Relaxed crystal structures

Cu3MoO6 (R3c), relaxed in r2SCAN:
{"group": "R3c", "cell": {"a": 8.498, "c": 10.603}, "sites": [["Cu", "18b", 0.0251, 0.2448, 0], ["Mo", "6a", 0, 0, 0.2738], ["O", "18b", 0.0438, 0.2054, 0.699], ["O", "18b", 0.1778, 0.4806, 0.0818]]}

Cu3MoO6 (C2/c), relaxed in r2SCAN:
{"group": "C2/c", "cell": {"a": 7.724, "b": 7.654, "c": 15.427, "beta": 97.34}, "sites": [["Cu", "8f", -0.0208, 0.004, 0.0891], ["Cu", "8f", 0.2728, 0.2099, 0.0911], ["Cu", "8f", 0.8774, 0.3733, -0.0027], ["Mo", "8f", 0.289, -0.0231, 0.2605], ["O", "8f", 0.8695, 0.1185, -0.0121], ["O", "8f", 0.128, 0.3701, 0.0078], ["O", "8f", 0.1053, 0.9094, 0.1903], ["O", "8f", 0.4178, 0.0597, 0.1754], ["O", "8f", 0.7908, 0.0985, 0.1545], ["O", "8f", 0.1463, 0.2754, 0.186]]}

Cu3MoO6 (Ia-3), relaxed in r2SCAN:
{"group": "Ia-3", "cell": {"a": 9.509}, "sites": [["Cu", "24d", 0.2829, 0, 0.25], ["Mo", "8a", 0, 0, 0], ["O", "48e", 0.0687, 0.1122, 0.6539]]}

Cu3MoO6 (P-1), relaxed in r2SCAN:
{"group": "P-1", "cell": {"a": 30.557, "b": 5.817, "c": 5.022, "alpha": 90.31, "beta": 89.65, "gamma": 90.18}, "sites": [["Mo", "2i", 0.0827, 0.2455, 0.218], ["Mo", "2i", 0.0691, 0.889, 0.7123], ["Mo", "2i", 0.2343, 0.3757, 0.1596], ["Mo", "2i", 0.2199, 1.0147, 0.6594], ["Cu", "2i", 0.9978, 0.6457, 0.2473], ["Cu", "2i", 0.1497, 0.7841, 0.177], ["Cu", "2i", 0.1541, 0.4903, 0.6824], ["Cu", "2i", 0.3099, 0.7332, 0.5371], ["Cu", "2i", 0.3101, 0.2295, 0.5842], ["Cu", "2i", 0.3565, 0.489, 1.0442], ["Cu", "2i", 0.3556, 0.9941, 1.0531], ["Cu", "2i", 0.4043, 0.7458, 0.5387], ["Cu", "2i", 0.4052, 0.2467, 0.5287], ["Cu", "2i", 0.4522, 0.5022, 1.0208], ["Cu", "2i", 0.4523, 0.9966, 1.0135], ["Cu", "2i", 0.4996, 0.2493, 0.5024], ["O", "2i", 0.1145, 0.4556, 0.3782], ["O", "2i", 0.1069, 0.9684, 0.374], ["O", "2i", 0.1166, 0.7251, 0.8489], ["O", "2i", 0.1097, 0.1957, 0.9127], ["O", "2i", 0.0372, 0.6788, 0.5525], ["O", "2i", 0.0442, 0.1661, 0.5581], ["O", "2i", 0.0353, 0.4083, 0.0843], ["O", "2i", 0.0424, 0.9385, 0.018], ["O", "2i", 0.1863, 0.8159, 0.4878], ["O", "2i", 0.1966, 0.3035, 0.4944], ["O", "2i", 0.1885, 0.5391, 1.019], ["O", "2i", 0.1961, 1.0728, 0.9774], ["O", "2i", 0.2678, 0.5884, 0.2913], ["O", "2i", 0.2629, 0.1213, 0.3666], ["O", "2i", 0.2645, 0.836, 0.7584], ["O", "2i", 0.2656, 0.3, 0.8628], ["O", "2i", 0.357, 0.7346, 0.2922], ["O", "2i", 0.3538, 0.2431, 0.3048], ["O", "2i", 0.3571, 0.7482, 0.7961], ["O", "2i", 0.3606, 0.2417, 0.8008], ["O", "2i", 0.4498, 0.7527, 0.2706], ["O", "2i", 0.4506, 0.2466, 0.2642], ["O", "2i", 0.455, 0.7462, 0.7656], ["O", "2i", 0.4541, 0.2523, 0.7679]]}

Cu3MoO6 (P-1), relaxed in r2SCAN:
{"group": "P-1", "cell": {"a": 8.51, "b": 5.873, "c": 5.043, "alpha": 89.09, "beta": 77.75, "gamma": 107.23}, "sites": [["Mo", "2i", 0.0371, 0.1988, 0.2368], ["Cu", "2i", 0.3194, 0.1623, 0.5732], ["Cu", "2i", 0.3175, 0.6649, 0.544], ["Cu", "1d", 0.5, 0, 0], ["Cu", "1e", 0.5, 0.5, 0], ["O", "2i", 0.1759, 0.4523, 0.3316], ["O", "2i", 0.1365, 0.9821, 0.4184], ["O", "2i", 0.133, 0.6967, 0.8058], ["O", "2i", 0.138, 0.1643, 0.8909], ["O", "2i", 0.5052, 0.247, 0.2523], ["O", "2i", 0.5048, 0.7461, 0.2399]]}

Cu3MoO6 (P-1), relaxed in r2SCAN:
{"group": "P-1", "cell": {"a": 8.972, "b": 5.518, "c": 5.425, "alpha": 88.52, "beta": 85.79, "gamma": 73.22}, "sites": [["Mo", "2i", 0.1361, 0.1732, 0.1985], ["Cu", "2i", 0.4042, 0.1477, 0.6986], ["Cu", "2i", 0.2547, 0.7184, 0.6613], ["Cu", "2i", 0.431, 0.4113, 0.205], ["O", "2i", 0.239, 0.3585, 0.3406], ["O", "2i", 0.1539, 0.9009, 0.3798], ["O", "2i", 0.0648, 0.6691, 0.8199], ["O", "2i", 0.2336, 0.0788, 0.9019], ["O", "2i", 0.5548, 0.1884, 0.4421], ["O", "2i", 0.6087, 0.5395, 0.1406]]}

Cu3MoO6 (P21/c), relaxed in r2SCAN:
{"group": "P2_1/c", "cell": {"a": 5.452, "b": 5.543, "c": 16.873, "beta": 94.59}, "sites": [["Mo", "4e", 0.2182, 0.0071, 0.181], ["Cu", "4e", 0.7122, 0.1017, 0.0428], ["Cu", "4e", 0.6832, 0.6203, 0.123], ["Cu", "4e", 0.2099, 0.391, 0.0385], ["O", "4e", 0.348, 0.2692, 0.1396], ["O", "4e", 0.4374, 0.7748, 0.1816], ["O", "4e", 0.1267, 0.0428, 0.2784], ["O", "4e", 0.9592, 0.9403, 0.1127], ["O", "4e", 0.4375, 0.2159, 0.9762], ["O", "4e", 0.1375, 0.5866, 0.9446]]}

Cu3MoO6 (P-1), relaxed in r2SCAN:
{"group": "P-1", "cell": {"a": 7.199, "b": 6.038, "c": 5.208, "alpha": 98.1, "beta": 88.61, "gamma": 87.18}, "sites": [["Cu", "2i", -0.0222, 0.2355, 0.4772], ["Cu", "2i", 0.3586, 0.1714, 0.5461], ["Cu", "2i", 0.3166, 0.9284, 0.0527], ["Mo", "2i", 0.2883, 0.4549, 0.0692], ["O", "2i", 0.1487, 0.4683, 0.3676], ["O", "2i", 0.1623, 0.9897, 0.3789], ["O", "2i", 0.185, 0.6737, 0.9161], ["O", "2i", 0.2053, 0.2161, 0.8628], ["O", "2i", 0.4652, 0.1604, 0.2072], ["O", "2i", 0.494, 0.612, 0.2182]]}
